Relaxed structures: Fm-3m NbC(100) on P21/c Co2Al9(001)

4 cells of NbC(100) on 1 of Co2Al9(001), with [01-1] along [100]; the film is strained by −1.8% and −3.2% in the plane and +0.8% along its normal. The learned potential PET-MAD placed the film on the substrate, for up to three pairs of terminations. DFT then relaxed up to 6 Å on each side of the interface, with the rest of the substrate held and the rest of the film rigid, and the same atoms of each slab alone.

The interface (27 Al, 24 C, 6 Co and 24 Nb atoms), relaxed in r2SCAN+rVV10:
81
Lattice="6.127 0 0 0 6.2156 0 0 0 38.4" pbc="T T F"
Co 0.541 2.336 6.87
Al 4.911 0.927 7.007
Al 1.907 0.555 7.062
Al 2.31 3.698 7.294
Al 5.255 4.049 7.302
Co 3.601 5.516 8.079
Al 0.497 2.427 9.153
Al 2.998 1.248 9.494
Al 5.331 6.162 9.528
Al 1.662 5.065 9.57
Al 4.024 3.788 9.857
Co 0.986 0.729 10.889
Al 5.015 1.821 11.403
Al 1.908 2.89 11.442
Al 6.107 4.902 11.764
Al 3.09 5.996 11.755
Co 4.002 3.838 12.299
Al 0.876 0.688 13.351
Al 3.355 1.884 13.65
Al 5.743 3.12 13.7
Al 2.034 4.31 13.699
Al 4.481 5.517 14.14
Co 1.395 2.376 14.966
Al 2.335 0.235 15.763
Al 5.436 1.325 15.757
Al 3.495 3.347 15.901
Al 0.426 4.499 15.921
Co 4.428 5.472 16.761
Al 1.359 2.352 17.286
Al 3.637 1.166 18.036
Al 2.497 4.696 18.04
Al 0.179 0.094 18.074
Al 5.243 3.588 18.108
C 2.891 0.806 20.113
C 5.947 0.785 20.141
C 2.867 3.921 20.112
C 5.925 3.899 20.152
Nb 1.348 2.35 20.331
Nb 4.402 2.349 20.43
Nb 1.348 5.461 20.431
Nb 4.403 5.463 20.369
Nb 2.875 0.807 22.526
Nb 5.952 0.797 22.525
C 1.344 2.353 22.5
Nb 2.865 3.906 22.528
Nb 5.94 3.897 22.524
C 4.408 5.459 22.513
C 4.408 2.352 22.561
C 1.344 5.458 22.566
Nb 1.345 2.352 24.735
Nb 4.408 5.46 24.743
C 2.877 0.798 24.793
C 5.94 0.798 24.795
Nb 4.409 2.351 24.752
C 2.877 3.906 24.792
C 5.939 3.906 24.795
Nb 1.344 5.46 24.751
Nb 2.877 0.798 27.039
Nb 5.94 0.798 27.039
C 1.345 2.352 27.039
C 4.409 2.352 27.039
Nb 2.877 3.906 27.039
Nb 5.94 3.906 27.039
C 1.345 5.46 27.039
C 4.409 5.46 27.039
Nb 1.344 2.352 29.246
Nb 4.407 2.352 29.246
Nb 1.344 5.459 29.246
Nb 4.407 5.459 29.246
C 2.876 0.797 29.308
C 5.939 0.797 29.308
C 2.876 3.905 29.308
C 5.939 3.905 29.308
Nb 2.879 0.8 31.397
Nb 5.942 0.8 31.397
Nb 2.879 3.907 31.397
Nb 5.942 3.907 31.397
C 1.347 2.353 31.637
C 4.411 2.353 31.637
C 1.347 5.46 31.637
C 4.411 5.46 31.637

The strained slab of Fm-3m NbC(100) alone (24 C and 24 Nb atoms), relaxed in r2SCAN+rVV10:
48
Lattice="6.127 0 0 0 6.2156 0 0 0 25.6" pbc="T T F"
C 2.888 0.805 7.092
C 5.951 0.805 7.092
C 2.888 3.913 7.092
C 5.951 3.913 7.092
Nb 1.356 2.359 7.302
Nb 4.42 2.359 7.302
Nb 1.357 5.467 7.302
Nb 4.42 5.467 7.302
C 1.356 2.359 9.39
C 4.42 2.359 9.39
C 1.356 5.467 9.39
C 4.42 5.467 9.39
Nb 2.888 0.805 9.464
Nb 5.951 0.805 9.464
Nb 2.888 3.913 9.464
Nb 5.952 3.913 9.464
Nb 1.356 2.359 11.639
Nb 4.42 2.359 11.639
Nb 1.356 5.466 11.639
Nb 4.42 5.467 11.639
C 2.888 0.805 11.705
C 5.951 0.805 11.705
C 2.888 3.913 11.705
C 5.952 3.913 11.705
Nb 2.888 0.805 13.939
Nb 5.952 0.805 13.939
C 1.356 2.359 13.939
C 4.42 2.359 13.939
Nb 2.888 3.913 13.939
Nb 5.952 3.913 13.939
C 1.356 5.467 13.939
C 4.42 5.467 13.939
Nb 1.355 2.358 16.146
Nb 4.419 2.358 16.146
Nb 1.355 5.466 16.146
Nb 4.419 5.466 16.146
C 2.887 0.804 16.209
C 5.951 0.804 16.209
C 2.887 3.912 16.209
C 5.951 3.912 16.209
Nb 2.89 0.806 18.297
Nb 5.954 0.806 18.297
Nb 2.89 3.914 18.297
Nb 5.954 3.914 18.297
C 1.358 2.359 18.537
C 4.422 2.359 18.537
C 1.358 5.467 18.537
C 4.422 5.467 18.537

The interface (27 Al, 24 C, 6 Co and 24 Nb atoms), relaxed in r2SCAN+rVV10:
81
Lattice="6.127 0 0 0 6.2156 0 0 0 38.4" pbc="T T F"
Al 6.042 0.466 7.001
Al 2.478 1.768 7.109
Al 4.757 3.06 7.081
Al 1.151 4.339 7.176
Al 3.618 5.468 7.556
Co 0.536 2.356 8.396
Al 4.535 1.359 9.134
Al 1.474 0.222 9.17
Al 2.643 3.346 9.334
Al 5.651 4.42 9.351
Co 3.576 5.493 9.98
Al 0.484 2.414 10.93
Al 2.947 1.211 11.336
Al 5.352 6.21 11.343
Al 1.625 4.986 11.39
Al 4.079 3.813 11.685
Co 0.981 0.73 12.725
Al 5.034 1.802 13.29
Al 1.88 2.901 13.286
Al 6.121 4.882 13.645
Al 3.07 5.972 13.577
Co 4.018 3.833 14.142
Al 0.902 0.699 15.175
Al 3.311 1.898 15.389
Al 2.011 4.332 15.583
Al 5.703 3.055 15.686
Al 4.504 5.581 15.863
Co 1.453 2.384 16.923
Al 2.5 0.407 17.511
Al 3.503 3.284 17.706
Al 5.967 0.858 17.873
Al 0.456 4.236 18.027
Co 4.275 5.4 18.234
C 3.853 0.762 19.651
C 3.846 3.94 19.67
C 0.743 0.811 20.042
Nb 2.274 2.326 20.132
C 0.759 3.909 20.06
Nb 5.307 2.35 20.243
Nb 2.299 5.471 20.18
Nb 5.432 5.484 20.313
C 2.299 2.355 22.323
C 2.298 5.461 22.335
Nb 0.78 0.814 22.379
Nb 3.809 0.8 22.377
C 5.35 2.353 22.356
Nb 0.779 3.897 22.376
Nb 3.808 3.904 22.373
C 5.358 5.459 22.419
C 0.762 0.799 24.636
C 3.821 0.799 24.608
Nb 5.355 2.35 24.572
Nb 2.28 2.352 24.566
C 0.761 3.903 24.634
C 3.822 3.904 24.603
Nb 2.291 5.458 24.579
Nb 5.369 5.461 24.591
Nb 0.759 0.797 26.867
Nb 3.822 0.797 26.867
C 2.29 2.351 26.867
C 5.354 2.351 26.867
Nb 0.759 3.905 26.867
Nb 3.822 3.905 26.867
C 2.29 5.459 26.867
C 5.354 5.459 26.867
C 0.758 0.796 29.136
C 3.821 0.796 29.136
Nb 2.289 2.35 29.073
Nb 5.353 2.35 29.073
C 0.758 3.904 29.136
C 3.821 3.904 29.136
Nb 2.289 5.458 29.073
Nb 5.353 5.458 29.073
Nb 0.761 0.799 31.225
Nb 3.824 0.799 31.225
Nb 0.761 3.906 31.225
Nb 3.824 3.906 31.225
C 2.293 2.352 31.465
C 5.356 2.352 31.465
C 2.293 5.459 31.465
C 5.356 5.459 31.465
